Relaxed point defects in Ga2Sn2S5 (Pna21)

Each is one defect in a periodic cell, named by the atoms that it adds and removes. Nearby atoms may have rearranged, and its site needn't be the most stable one. Unless it was free, the lattice is the bulk crystal's, which may come from another functional.

Ga in place of one S atom (Ga17S39Sn16, charge +3), relaxed in r2SCAN:
72
Lattice="0 -12.656 0 0 -6.328 -10.9732 12.5543 -6.328 0" pbc="T T T"
Ga 8.408 -23.02 -10.964
Sn 6.531 -19.342 -10.882
Sn 12.304 -21.887 -10.765
Sn 6.003 -13.084 -10.681
Sn 12.41 -15.262 -10.562
S 6.468 -16.752 -10.368
S 0.336 -11.487 -10.358
S 0.045 -18.172 -10.297
S 6.167 -10.418 -10.182
S 3.668 -19.934 -10.039
S 9.861 -22.047 -9.484
S 3.606 -12.86 -9.496
S 10.03 -15.603 -9.427
Ga 2.878 -15.033 -9.184
Ga 9.278 -19.867 -9.073
Ga 9.142 -13.483 -9.103
S 0.748 -14.91 -8.353
S 7.095 -19.867 -8.318
S 6.99 -13.63 -8.308
S 0.685 -8.397 -8.038
Ga 2.9 -8.007 -8.008
Sn 6.769 -16.196 -7.754
Sn 0.635 -12.338 -7.725
Sn 0.262 -5.79 -7.622
S 10.473 -18.742 -7.532
S 4.109 -16.051 -7.529
S 10.23 -12.375 -7.424
Sn 6.85 -9.699 -7.399
S 4.076 -9.79 -7.34
S 3.424 -6.655 -5.908
S 9.638 -15.694 -5.68
S 3.37 -12.718 -5.739
S 9.622 -9.349 -5.702
Ga 3.937 -14.871 -5.576
Ga 10.276 -19.849 -5.535
Ga 10.219 -13.538 -5.418
Sn 6.628 -18.713 -5.331
Ga 4.049 -8.769 -5.278
Sn 0.13 -3.412 -5.205
Sn 6.515 -12.282 -5.115
Sn 0.161 -9.751 -5.142
S 12.451 -19.796 -4.844
S 6.136 -14.92 -4.812
S 12.42 -13.466 -4.772
S 6.256 -8.638 -4.77
S 8.91 -18.86 -3.955
S 2.62 -15.957 -4.039
S 8.894 -12.497 -3.854
Ga 3.255 -5.464 -3.853
S 2.624 -9.645 -3.766
Ga 9.558 -16.674 -3.655
Ga 3.281 -11.84 -3.654
Ga 9.606 -10.311 -3.638
S 5.413 -5.502 -3.017
S 5.435 -11.868 -2.776
S 11.747 -10.274 -2.79
S 11.657 -16.701 -2.741
Sn 5.696 -15.688 -2.453
Sn 11.899 -19.309 -2.267
Sn 12.059 -12.828 -2.173
S 2.017 -12.965 -2.106
S 2.176 -6.471 -2.111
S 8.227 -15.63 -2.027
Sn 5.736 -9.317 -2.04
S 8.419 -9.261 -1.994
S 9.26 -12.537 -0.161
S 2.996 -9.838 -0.169
S 9.002 -6.186 -0.171
Ga 4.061 -3.218 -0.16
Ga 2.204 -11.93 -0.085
Ga 2.496 -5.281 -0.143
Ga 8.705 -10.342 -0.012

Ga in place of one S atom (Ga17S39Sn16, charge +5), loosely relaxed in r2SCAN:
72
Lattice="0 -12.656 0 0 -6.328 -10.9732 12.5543 -6.328 0" pbc="T T T"
Ga 8.532 -23.036 -10.97
Ga 2.281 -18.238 -10.941
Ga 8.542 -16.65 -10.922
Sn 6.142 -19.216 -10.784
Sn 6.115 -12.894 -10.784
Sn 12.332 -15.454 -10.673
S 0.105 -18.158 -10.288
S 6.305 -16.622 -10.329
S 0.058 -11.738 -10.327
S 6.342 -10.269 -10.302
S 9.93 -21.962 -9.36
S 9.9 -15.662 -9.362
Ga 3.438 -14.987 -9.377
S 3.558 -12.774 -9.401
S 3.549 -19.158 -9.289
Ga 2.979 -8.726 -9.211
Ga 9.173 -19.743 -9.056
Ga 9.073 -13.544 -9.137
S 6.938 -13.54 -8.328
S 7.015 -19.813 -8.249
S 0.88 -8.778 -8.219
Sn 6.642 -9.615 -7.834
Sn 6.768 -16.098 -7.663
Sn 0.53 -11.812 -7.719
S 10.456 -18.665 -7.509
S 3.988 -16.067 -7.516
S 10.286 -12.406 -7.487
S 4.181 -9.756 -7.489
Sn 1.211 -6.16 -7.459
Ga 9.199 -10.404 -7.431
S 3.488 -12.662 -5.696
S 3.462 -6.424 -5.721
S 9.758 -15.733 -5.635
Ga 10.425 -19.701 -5.488
Ga 4.011 -14.831 -5.52
S 9.748 -9.276 -5.544
Ga 4.082 -8.582 -5.467
Ga 10.266 -13.559 -5.413
Sn 6.446 -12.289 -5.254
Sn 6.715 -18.607 -5.181
Sn 0.399 -3.419 -5.163
Sn 0.323 -9.758 -5.124
S 6.231 -14.907 -4.925
S 12.53 -13.483 -4.927
S 6.306 -8.603 -4.944
S 0.038 -13.493 -4.842
S 9.079 -18.826 -3.863
S 2.735 -15.9 -3.925
S 8.944 -12.541 -3.885
S 2.728 -9.577 -3.916
Ga 3.419 -5.426 -3.654
Ga 9.698 -16.619 -3.556
Ga 3.42 -11.768 -3.611
Ga 9.701 -10.455 -3.508
S 5.573 -5.392 -2.85
S 5.585 -11.746 -2.81
S 11.894 -10.345 -2.838
S 11.912 -16.696 -2.718
Sn 5.796 -15.459 -2.316
Sn 12.131 -12.911 -2.306
Sn 5.873 -9.181 -2.307
Sn 12.151 -19.357 -2.174
S 2.202 -6.533 -2.053
S 8.494 -15.547 -1.955
S 2.245 -12.916 -2.019
S 8.517 -9.256 -1.993
S 2.78 -9.672 -0.269
S 2.922 -3.283 -0.278
S 9.016 -12.538 -0.15
Sn -0.001 -9.421 -0.172
S 9.089 -6.21 -0.191
Ga 2.265 -5.419 -0.054

Ga in place of one S atom (Ga17S39Sn16, charge -1), loosely relaxed in r2SCAN:
72
Lattice="0 -12.656 0 0 -6.328 -10.9732 12.5543 -6.328 0" pbc="T T T"
Ga 8.603 -23.134 -10.97
Ga 8.53 -16.846 -10.966
Ga 2.26 -17.955 -10.899
Sn 12.19 -21.817 -10.678
Sn 5.914 -12.974 -10.704
Sn 5.807 -19.274 -10.585
Sn 12.259 -15.513 -10.575
S 0.083 -11.751 -10.359
S 6.333 -10.375 -10.356
S 0.041 -18.073 -10.311
S 6.336 -16.704 -10.318
S 3.563 -12.694 -9.451
S 9.871 -15.761 -9.41
S 9.835 -22.095 -9.324
S 3.533 -18.828 -9.217
Ga 2.871 -14.852 -9.177
Ga 2.943 -8.471 -9.25
Ga 9.116 -19.912 -9.126
Ga 9.139 -13.581 -9.14
S 6.971 -19.87 -8.281
S 0.724 -14.912 -8.327
S 6.99 -13.546 -8.326
S 0.775 -8.583 -8.262
Sn 0.475 -12.354 -7.797
Sn 6.687 -9.768 -7.679
Sn 0.462 -6.049 -7.7
Sn 6.693 -16.075 -7.623
S 10.368 -18.883 -7.495
S 4.051 -15.909 -7.505
S 10.349 -12.557 -7.493
S 4.089 -9.552 -7.473
S 3.359 -12.674 -5.653
S 9.674 -9.47 -5.685
S 3.444 -6.354 -5.667
S 9.721 -15.853 -5.649
Ga 10.279 -19.972 -5.458
Ga 3.953 -14.832 -5.481
Ga 10.263 -13.683 -5.485
Ga 4.027 -8.515 -5.438
Sn 6.498 -12.329 -5.236
Sn 0.331 -9.863 -5.25
Sn 0.239 -3.528 -5.21
Sn 6.547 -18.615 -5.127
S 6.167 -14.902 -4.911
S 12.471 -13.597 -4.854
S 12.483 -19.936 -4.816
S 6.23 -8.56 -4.786
S 8.916 -12.62 -3.952
S 8.982 -18.941 -3.874
S 2.631 -15.906 -3.924
S 2.695 -9.588 -3.888
Ga 9.649 -10.461 -3.658
Ga 9.773 -16.8 -3.583
Ga 3.386 -11.763 -3.592
Ga 3.378 -5.416 -3.616
S 11.962 -16.837 -2.848
S 5.545 -11.782 -2.807
S 11.796 -10.459 -2.828
S 5.53 -5.319 -2.783
Sn 12.071 -13.031 -2.263
Sn 12.116 -19.367 -2.188
Sn 5.802 -9.23 -2.173
Sn 5.815 -15.362 -2.083
S 2.14 -6.574 -2.093
S 8.7 -15.681 -1.953
S 8.455 -9.403 -2.007
S 2.239 -12.859 -1.9
Ga 3.578 -3.107 -0.462
S 9.147 -12.654 -0.199
S 2.812 -9.481 -0.249
S 9.159 -6.31 -0.202
Ga 2.318 -5.217 -0.187

Ga in place of one S atom (Ga17S39Sn16, charge -3), loosely relaxed in r2SCAN:
72
Lattice="0 -12.656 0 0 -6.328 -10.9732 12.5543 -6.328 0" pbc="T T T"
Ga 2.31 -11.729 -10.938
Sn 12.325 -15.519 -10.768
Sn 5.961 -19.3 -10.693
Sn 5.947 -13.03 -10.669
Sn 12.233 -21.753 -10.434
S 0.085 -18.089 -10.416
S 6.39 -16.733 -10.309
S 0.109 -11.783 -10.296
S 6.319 -10.435 -10.344
S 3.582 -19.067 -9.456
S 9.92 -15.712 -9.455
S 9.75 -22.068 -9.372
S 3.66 -12.811 -9.445
Ga 9.229 -13.528 -9.157
Ga 9.124 -19.88 -9.09
Ga 2.76 -15.036 -9.055
Ga 2.841 -8.578 -9.137
S 6.945 -19.893 -8.311
S 7.081 -13.555 -8.317
S 0.744 -8.53 -8.292
Ga 0.604 -15.134 -7.957
Sn 0.531 -5.803 -7.829
Sn 6.914 -16.127 -7.67
Sn 0.441 -12.459 -7.662
Sn 6.739 -9.802 -7.735
S 10.264 -18.79 -7.45
S 4.341 -15.988 -7.514
S 10.421 -12.473 -7.515
S 4.106 -9.626 -7.522
S 9.73 -15.714 -5.694
S 3.467 -12.73 -5.731
S 3.424 -6.388 -5.694
S 9.697 -9.45 -5.62
Ga 10.254 -19.935 -5.452
Ga 4.077 -14.899 -5.544
Ga 10.361 -13.551 -5.463
Ga 4.008 -8.552 -5.483
Sn 0.252 -3.441 -5.459
Sn 0.216 -9.804 -5.369
Sn 6.477 -18.663 -5.231
Sn 6.575 -12.289 -5.185
S 12.425 -19.867 -4.761
S 6.287 -14.884 -4.835
S 12.494 -13.513 -4.756
S 6.197 -8.584 -4.814
S 2.716 -15.882 -4.006
S 2.673 -9.613 -3.971
S 8.891 -18.873 -3.932
S 8.967 -12.539 -3.929
Ga 9.692 -16.733 -3.665
Ga 3.366 -11.781 -3.69
Ga 3.336 -5.396 -3.658
Ga 9.718 -10.379 -3.544
S 11.815 -16.784 -2.882
S 5.509 -11.774 -2.809
S 5.505 -5.419 -2.837
S 11.732 -10.387 -2.535
Sn 5.791 -15.522 -2.263
Sn 12.008 -19.312 -2.198
Sn 12.003 -12.985 -2.061
S 2.152 -12.83 -2.062
Sn 5.671 -9.227 -2.104
S 8.445 -15.673 -2.035
S 8.371 -9.349 -2
S 2.166 -6.458 -2.01
S 9.167 -12.616 -0.174
S 3.063 -9.592 -0.241
S 9.22 -6.239 -0.22
S 2.893 -3.237 -0.198
Ga 2.28 -11.66 -0.086
Ga 8.524 -16.773 -0.017
Ga 8.585 -10.45 -0.014

Ga in place of one S atom (Ga17S39Sn16, charge +2, atomic moments summing to 0.6 μB), loosely relaxed in r2SCAN:
72
Lattice="0 -12.656 0 0 -6.328 -10.9732 12.5543 -6.328 0" pbc="T T T"
Ga 8.472 -23.122 -10.972
Sn 12.23 -21.793 -10.693
Sn 6.021 -19.262 -10.671
Sn 12.279 -15.363 -10.744
Sn 6.014 -13.188 -10.598
S 0.31 -11.572 -10.425
S 0.034 -18.04 -10.31
S 6.402 -16.688 -10.327
S 6.242 -10.554 -10.161
S 9.995 -15.726 -9.453
S 9.788 -22.093 -9.421
S 3.637 -18.864 -9.383
S 3.632 -12.777 -9.386
Ga 9.156 -19.899 -9.131
Ga 2.843 -14.928 -9.119
Ga 9.185 -13.573 -9.111
Ga 3.096 -8.388 -9.064
S 0.902 -8.544 -8.433
S 7.008 -19.886 -8.276
S 0.698 -14.876 -8.31
S 7.051 -13.654 -8.234
Sn 0.52 -12.304 -7.75
Sn 6.735 -16.215 -7.713
Sn 0.493 -6.005 -7.699
S 10.393 -18.815 -7.549
S 4.077 -15.953 -7.471
S 10.39 -12.514 -7.502
Sn 6.789 -9.743 -7.462
S 4.107 -9.648 -7.441
S 3.402 -6.407 -5.77
S 9.591 -15.755 -5.698
S 3.378 -12.682 -5.671
S 9.699 -9.419 -5.718
Ga 10.281 -19.901 -5.52
Ga 3.914 -14.843 -5.47
Ga 10.248 -13.617 -5.484
Ga 3.951 -8.554 -5.426
Sn 6.544 -18.707 -5.284
Sn 0.223 -9.808 -5.167
Sn 0.209 -3.446 -5.233
Sn 6.534 -12.293 -5.12
S 12.478 -19.824 -4.858
S 12.452 -13.546 -4.844
S 6.184 -8.632 -4.826
S 6.128 -14.923 -4.746
S 8.918 -18.907 -3.953
S 2.651 -15.916 -3.885
S 8.935 -12.561 -3.913
S 2.628 -9.594 -3.869
Ga 3.346 -5.441 -3.75
Ga 9.591 -16.733 -3.672
Ga 9.65 -10.385 -3.668
Ga 3.329 -11.773 -3.607
S 5.503 -5.518 -2.876
S 11.72 -16.679 -2.796
S 5.493 -11.805 -2.768
S 11.794 -10.362 -2.842
Sn 5.749 -15.706 -2.377
Sn 12.01 -19.27 -2.249
Sn 12.072 -12.913 -2.219
Sn 5.787 -9.236 -2.19
S 2.192 -6.536 -2.116
S 8.295 -15.685 -2.009
S 2.134 -12.848 -1.965
S 8.445 -9.343 -2.02
S 9.145 -12.624 -0.209
S 2.832 -9.491 -0.217
S 9.055 -6.293 -0.189
Ga 2.49 -5.424 -0.149
Ga 4.172 -3.389 -0.08
Ga 2.223 -11.639 -0.006
Ga 8.618 -10.455 -0.021

Ga in place of one S atom (Ga17S39Sn16, charge +4, atomic moments summing to 0.7 μB), relaxed in r2SCAN:
72
Lattice="0 -12.656 0 0 -6.328 -10.9732 12.5543 -6.328 0" pbc="T T T"
Ga 8.559 -23.04 -10.962
Ga 8.517 -16.694 -10.964
Ga 2.299 -18.172 -10.928
Sn 6.181 -12.896 -10.784
Sn 6.109 -19.263 -10.687
Sn 12.296 -15.473 -10.736
S 0.112 -18.097 -10.29
S 6.31 -16.652 -10.296
S 0.074 -11.745 -10.322
S 6.369 -10.3 -10.304
S 10.026 -21.969 -9.447
S 9.899 -15.717 -9.418
Ga 3.488 -14.961 -9.36
S 3.607 -12.747 -9.388
S 3.52 -19.119 -9.269
Ga 9.154 -13.578 -9.15
Ga 2.874 -8.663 -9.16
Ga 9.19 -19.793 -9.088
S 7.028 -13.532 -8.312
S 0.713 -8.712 -8.278
S 7.059 -19.904 -8.245
Sn 6.817 -16.097 -7.653
Sn 0.52 -11.744 -7.706
Sn 6.571 -9.775 -7.722
S 10.474 -18.706 -7.528
S 4.039 -16.036 -7.498
S 10.477 -12.52 -7.527
Ga 9.215 -10.531 -7.519
S 3.949 -9.727 -7.456
Sn 0.992 -6.126 -7.512
S 9.765 -15.75 -5.652
S 3.482 -12.657 -5.689
S 3.409 -6.378 -5.701
S 9.828 -9.313 -5.603
Ga 10.431 -19.733 -5.503
Ga 4.04 -14.816 -5.494
Ga 4.009 -8.538 -5.477
Ga 10.299 -13.583 -5.43
Sn 6.463 -12.267 -5.259
Sn 6.659 -18.629 -5.205
Sn 0.415 -3.389 -5.164
Sn 0.363 -9.758 -5.088
S 6.251 -14.884 -4.901
S 12.547 -13.499 -4.886
S 6.235 -8.584 -4.902
S 0.053 -13.464 -4.838
S 9.056 -18.858 -3.9
S 2.75 -15.873 -3.903
S 8.966 -12.532 -3.931
S 2.728 -9.56 -3.858
Ga 9.666 -16.655 -3.587
Ga 3.425 -11.759 -3.609
Ga 9.711 -10.431 -3.561
Ga 3.43 -5.406 -3.643
S 5.587 -11.738 -2.817
S 11.9 -10.344 -2.85
S 5.584 -5.393 -2.841
S 11.875 -16.689 -2.724
Sn 5.807 -15.467 -2.279
Sn 12.148 -12.896 -2.278
Sn 5.842 -9.173 -2.292
Sn 12.155 -19.345 -2.184
S 8.491 -15.575 -1.973
S 2.241 -12.878 -1.998
S 8.5 -9.277 -2.022
S 2.216 -6.494 -2.024
Sn 12.51 -15.68 -0.182
S 9.012 -12.571 -0.179
S 2.808 -9.616 -0.25
S 9.124 -6.222 -0.196
S 2.895 -3.237 -0.232
Ga 2.289 -5.387 -0.018

Ga in place of one S atom (Ga17S39Sn16, charge -2, atomic moments summing to 0.6 μB), relaxed in r2SCAN:
72
Lattice="0 -12.656 0 0 -6.328 -10.9732 12.5543 -6.328 0" pbc="T T T"
Ga 2.316 -11.712 -10.924
Sn 5.98 -19.302 -10.691
Sn 12.342 -15.554 -10.748
Sn 5.952 -13.03 -10.685
Sn 12.154 -21.833 -10.463
S 0.095 -18.109 -10.417
S 6.298 -10.438 -10.352
S 6.401 -16.733 -10.321
S 0.137 -11.773 -10.234
S 9.723 -22.1 -9.356
S 3.593 -19.058 -9.447
S 9.929 -15.727 -9.436
S 3.67 -12.804 -9.446
Ga 9.22 -13.55 -9.171
Ga 9.14 -19.887 -9.09
Ga 2.799 -15.017 -9.112
Ga 2.877 -8.57 -9.142
S 6.965 -19.889 -8.309
S 7.079 -13.552 -8.331
S 0.757 -8.546 -8.297
Ga 0.615 -15.124 -8.031
Sn 0.502 -5.928 -7.825
Sn 6.884 -16.12 -7.668
Sn 6.736 -9.802 -7.739
S 4.304 -15.991 -7.525
Sn 0.456 -12.49 -7.478
S 10.411 -12.49 -7.523
S 4.099 -9.635 -7.517
S 10.274 -18.789 -7.442
S 9.725 -15.719 -5.691
S 3.421 -12.732 -5.728
S 3.411 -6.387 -5.696
Ga 4.057 -14.895 -5.554
S 9.719 -9.449 -5.641
Ga 10.341 -13.557 -5.47
Ga 4.007 -8.548 -5.482
Ga 10.216 -19.92 -5.446
Sn 0.216 -3.375 -5.398
Sn 0.22 -9.773 -5.317
Sn 6.469 -18.663 -5.234
Sn 6.575 -12.288 -5.184
S 12.409 -19.83 -4.762
S 6.264 -14.88 -4.847
S 12.5 -13.472 -4.801
S 6.194 -8.583 -4.816
S 2.686 -15.874 -4.008
S 2.658 -9.6 -3.967
S 8.88 -18.871 -3.915
S 8.968 -12.543 -3.925
Ga 9.671 -16.725 -3.658
Ga 3.353 -11.772 -3.687
Ga 3.335 -5.385 -3.664
Ga 9.717 -10.385 -3.567
S 11.805 -16.755 -2.862
S 5.498 -11.784 -2.818
S 5.498 -5.413 -2.843
S 11.806 -10.378 -2.679
Sn 5.782 -15.519 -2.261
Sn 12.018 -19.277 -2.143
Sn 12.065 -12.948 -2.093
S 2.156 -12.832 -2.055
Sn 5.701 -9.241 -2.089
S 8.437 -15.662 -2.03
S 8.419 -9.362 -1.995
S 2.184 -6.45 -2.002
S 3.083 -9.592 -0.277
S 9.192 -12.628 -0.173
S 9.222 -6.238 -0.226
S 2.884 -3.217 -0.207
Ga 2.308 -11.658 -0.086
Ga 8.497 -16.78 -0.023
Ga 8.602 -10.465 0

Ga in place of one Sn atom (Ga17S40Sn15, charge +1), loosely relaxed in r2SCAN:
72
Lattice="0 -12.656 0 0 -6.328 -10.9732 12.5543 -6.328 0" pbc="T T T"
Ga 2.315 -17.998 -10.953
Sn 6.023 -19.31 -10.706
Sn 5.98 -13.003 -10.708
Sn 12.287 -21.788 -10.623
Sn 12.289 -15.461 -10.631
S 6.36 -16.718 -10.362
S 0.1 -18.048 -10.296
S 0.077 -11.741 -10.321
S 6.343 -10.401 -10.35
S 9.872 -22.088 -9.411
S 3.622 -19.062 -9.398
S 9.875 -15.768 -9.41
S 3.596 -12.727 -9.421
Ga 2.882 -14.903 -9.163
Ga 2.915 -8.579 -9.159
Ga 9.173 -19.913 -9.137
Ga 9.17 -13.591 -9.148
S 7.024 -19.907 -8.314
S 0.762 -14.924 -8.255
S 7.013 -13.572 -8.333
S 0.789 -8.565 -8.251
Sn 0.525 -12.345 -7.766
Sn 6.773 -9.828 -7.777
Sn 6.756 -16.132 -7.741
Sn 0.489 -6.022 -7.647
S 10.423 -18.879 -7.501
S 4.098 -15.963 -7.549
S 10.383 -12.553 -7.512
S 4.141 -9.668 -7.546
S 3.415 -6.436 -5.756
S 9.647 -15.802 -5.708
S 3.385 -12.669 -5.693
Ga 3.892 -14.846 -5.565
S 10.476 -9.556 -5.584
Ga 10.396 -19.892 -5.455
Ga 10.264 -13.654 -5.499
Ga 4.034 -8.585 -5.513
Sn 6.49 -18.65 -5.244
Sn 6.449 -12.348 -5.24
Sn 0.273 -9.826 -5.197
S 6.24 -8.595 -4.852
S 6.077 -14.941 -4.846
S 12.473 -13.56 -4.838
S 0.014 -13.366 -4.695
Ga 0.084 -2.965 -4.417
S 2.383 -16.006 -4.185
S 8.953 -18.963 -3.951
S 8.945 -12.589 -3.954
S 2.682 -9.568 -3.935
Ga 9.636 -16.765 -3.671
Ga 3.256 -5.485 -3.724
Ga 3.359 -11.745 -3.618
Ga 9.743 -10.498 -3.585
S 5.397 -5.384 -2.882
S 11.769 -16.65 -2.782
S 5.519 -11.764 -2.825
S 11.847 -10.458 -2.603
Sn 5.742 -15.51 -2.219
Sn 12.111 -13.135 -2.211
Sn 5.807 -9.207 -2.248
S 8.483 -9.377 -2.057
Sn 12.023 -19.134 -1.979
S 8.394 -15.731 -2.047
S 2.159 -12.791 -1.978
S 2.171 -6.525 -2.009
S 9.163 -12.638 -0.214
S 2.879 -9.517 -0.235
S 9.156 -6.3 -0.22
S 2.853 -3.199 -0.242
Ga 8.556 -16.801 -0.015
Ga 8.569 -10.478 -0.016
Ga 2.278 -5.354 -0.012

Sn in place of one S atom (Ga16S39Sn17, charge -2), relaxed in r2SCAN:
72
Lattice="0 -12.656 0 0 -6.328 -10.9732 12.5543 -6.328 0" pbc="T T T"
Ga 2.312 -11.721 -10.946
Sn 5.969 -19.301 -10.697
Sn 12.332 -15.495 -10.743
Sn 5.996 -13.027 -10.696
Sn 12.174 -21.826 -10.623
S 0.084 -18.113 -10.389
S 6.31 -10.433 -10.354
S 6.38 -16.731 -10.303
S 0.105 -11.764 -10.303
S 9.918 -15.71 -9.456
S 3.683 -12.795 -9.461
S 9.769 -22.072 -9.402
S 3.578 -19.068 -9.443
Ga 9.222 -13.53 -9.158
Ga 9.131 -19.883 -9.1
Ga 2.899 -15.012 -9.126
Ga 2.864 -8.583 -9.131
S 6.957 -19.907 -8.317
S 7.08 -13.561 -8.32
S 0.755 -8.557 -8.273
Sn 0.599 -15.097 -7.988
Sn 0.516 -5.907 -7.785
Sn 6.919 -16.131 -7.673
Sn 0.399 -12.255 -7.66
Sn 6.742 -9.814 -7.743
S 4.337 -15.986 -7.523
S 10.413 -12.483 -7.506
S 4.108 -9.64 -7.512
S 10.251 -18.785 -7.443
S 9.743 -15.723 -5.693
S 3.446 -12.727 -5.728
S 3.415 -6.389 -5.694
S 9.703 -9.459 -5.629
Ga 4.076 -14.886 -5.546
Ga 10.336 -13.554 -5.455
Ga 4.008 -8.55 -5.482
Ga 10.265 -19.945 -5.448
Sn 0.225 -9.768 -5.298
Sn 6.503 -18.665 -5.228
Sn 6.558 -12.293 -5.194
Sn 0.24 -3.504 -5.25
S 6.283 -14.887 -4.842
S 12.485 -13.484 -4.756
S 6.203 -8.589 -4.827
S 12.439 -19.88 -4.749
S 2.739 -15.883 -3.98
S 8.902 -18.887 -3.925
S 8.946 -12.549 -3.919
S 2.685 -9.6 -3.945
Ga 9.678 -16.738 -3.664
Ga 3.362 -11.778 -3.682
Ga 3.361 -5.408 -3.656
Ga 9.674 -10.386 -3.555
S 11.805 -16.787 -2.864
S 5.507 -11.774 -2.816
S 5.521 -5.429 -2.832
S 11.7 -10.389 -2.532
Sn 5.785 -15.522 -2.263
Sn 12.018 -19.313 -2.182
Sn 5.69 -9.219 -2.152
Sn 12.012 -12.963 -2.102
S 2.154 -12.83 -2.05
S 8.439 -15.677 -2.039
S 8.371 -9.338 -1.999
S 2.16 -6.452 -2.013
S 3.031 -9.588 -0.273
S 9.159 -12.612 -0.181
S 9.205 -6.244 -0.225
S 2.887 -3.227 -0.197
Ga 2.279 -11.671 -0.068
Ga 8.51 -16.776 -0.023
Ga 8.57 -10.447 -0.009

Sn in place of one S atom (Ga16S39Sn17, charge -1, atomic moments summing to 0.6 μB), loosely relaxed in r2SCAN:
72
Lattice="0 -12.656 0 0 -6.328 -10.9732 12.5543 -6.328 0" pbc="T T T"
Ga 8.586 -16.788 -10.967
Ga 2.32 -11.708 -10.922
Sn 12.113 -21.906 -10.673
Sn 5.991 -19.299 -10.695
Sn 12.334 -15.522 -10.706
Sn 5.996 -13.031 -10.7
S 0.092 -18.144 -10.408
S 6.293 -10.436 -10.354
S 6.39 -16.728 -10.309
S 0.13 -11.761 -10.227
S 9.753 -22.096 -9.408
S 3.601 -19.055 -9.428
S 9.918 -15.721 -9.429
S 3.691 -12.79 -9.448
Ga 2.913 -14.996 -9.157
Ga 9.213 -13.542 -9.159
Ga 9.15 -19.89 -9.11
Ga 2.889 -8.567 -9.133
S 6.982 -19.911 -8.317
S 7.073 -13.556 -8.323
S 0.758 -8.556 -8.274
Sn 0.578 -15.095 -8.031
Sn 0.498 -5.953 -7.807
Sn 6.887 -16.125 -7.675
Sn 6.739 -9.821 -7.746
S 4.291 -15.995 -7.526
S 10.41 -12.482 -7.512
Sn 0.402 -12.289 -7.541
S 4.102 -9.639 -7.512
S 10.261 -18.779 -7.438
S 9.74 -15.724 -5.689
S 3.419 -12.725 -5.729
S 3.401 -6.386 -5.696
S 9.733 -9.455 -5.643
Ga 4.057 -14.884 -5.55
Ga 10.309 -13.552 -5.467
Ga 4.011 -8.544 -5.484
Ga 10.228 -19.925 -5.441
Sn 0.231 -9.75 -5.265
Sn 6.49 -18.666 -5.231
Sn 6.547 -12.298 -5.196
Sn 0.226 -3.424 -5.186
S 12.425 -19.84 -4.758
S 6.258 -14.894 -4.846
S 12.486 -13.456 -4.8
S 6.203 -8.592 -4.824
S 2.716 -15.883 -3.971
S 2.668 -9.598 -3.957
S 8.889 -18.88 -3.908
S 8.946 -12.55 -3.913
Ga 9.663 -16.73 -3.657
Ga 3.358 -11.776 -3.681
Ga 3.364 -5.407 -3.657
Ga 9.665 -10.389 -3.578
S 11.805 -16.763 -2.844
S 5.503 -11.777 -2.82
S 5.518 -5.424 -2.834
S 11.781 -10.376 -2.676
Sn 5.78 -15.519 -2.257
Sn 12.027 -19.302 -2.158
Sn 12.07 -12.958 -2.147
S 2.158 -12.842 -2.052
Sn 5.72 -9.226 -2.142
S 8.437 -15.664 -2.035
S 8.418 -9.343 -1.99
S 2.172 -6.445 -1.998
S 3.034 -9.598 -0.292
S 9.188 -12.618 -0.186
S 9.211 -6.249 -0.225
S 2.875 -3.213 -0.197
Ga 2.311 -11.689 -0.071
Ga 8.484 -16.789 -0.033

Sn in place of one Ga atom (Ga15S40Sn17, charge -1), relaxed in r2SCAN:
72
Lattice="0 -12.656 0 0 -6.328 -10.9732 12.5543 -6.328 0" pbc="T T T"
Ga 8.557 -23.122 -10.908
Ga 8.529 -16.809 -10.92
Sn 12.417 -21.854 -10.749
Sn 12.202 -15.403 -10.653
Sn 6.005 -19.293 -10.639
Sn 5.815 -12.882 -10.561
S 12.508 -24.499 -10.388
S 0.028 -11.669 -10.353
S 6.339 -10.298 -10.308
S 6.348 -16.756 -10.215
S 3.511 -18.953 -9.486
S 9.829 -15.733 -9.363
Sn 3.485 -15.016 -9.436
S 9.82 -22.102 -9.317
S 3.487 -12.303 -9.336
Ga 2.869 -8.495 -9.154
Ga 9.175 -19.922 -9.113
Ga 9.061 -13.575 -9.094
S 0.999 -15.005 -8.42
S 0.725 -8.547 -8.294
S 7.024 -19.855 -8.24
S 6.926 -13.574 -8.225
Sn 0.665 -12.486 -7.825
Sn 0.426 -5.974 -7.806
Sn 6.806 -9.766 -7.728
S 10.474 -18.88 -7.558
Sn 6.814 -16.177 -7.508
S 10.333 -12.527 -7.489
S 4.125 -9.535 -7.543
S 4.269 -16.266 -7.123
S 3.526 -12.781 -5.7
S 9.685 -9.455 -5.676
S 9.719 -15.752 -5.648
S 3.435 -6.399 -5.62
Ga 10.292 -19.948 -5.548
Ga 4.001 -8.563 -5.483
Ga 10.294 -13.586 -5.441
Ga 4.112 -14.934 -5.335
Sn 0.209 -9.818 -5.279
Sn 6.453 -18.668 -5.193
Sn 6.538 -12.3 -5.164
Sn 0.329 -3.506 -5.203
S 12.509 -19.902 -4.909
S 12.497 -13.548 -4.816
S 6.195 -8.617 -4.785
S 6.326 -14.869 -4.7
S 8.97 -18.919 -3.971
S 2.636 -9.621 -4.009
S 8.982 -12.554 -3.869
S 2.684 -15.908 -3.817
Ga 3.348 -11.776 -3.678
Ga 9.678 -16.765 -3.625
Ga 9.669 -10.38 -3.62
Ga 3.394 -5.417 -3.585
S 11.842 -16.776 -2.85
S 5.478 -11.736 -2.771
S 11.829 -10.361 -2.812
S 5.549 -5.416 -2.769
Sn 12.012 -19.358 -2.344
S 2.106 -12.953 -2.157
Sn 12.063 -12.927 -2.19
Sn 5.759 -9.192 -2.193
Sn 5.863 -15.509 -2.13
S 8.506 -15.703 -1.965
S 8.415 -9.376 -1.974
S 2.17 -6.426 -1.951
S 2.411 -9.667 -0.701
S 2.789 -3.004 -0.272
S 9.115 -12.639 -0.19
Ga 2.138 -11.804 -0.175
S 9.037 -6.314 -0.168
Ga 2.227 -5.159 -0.022
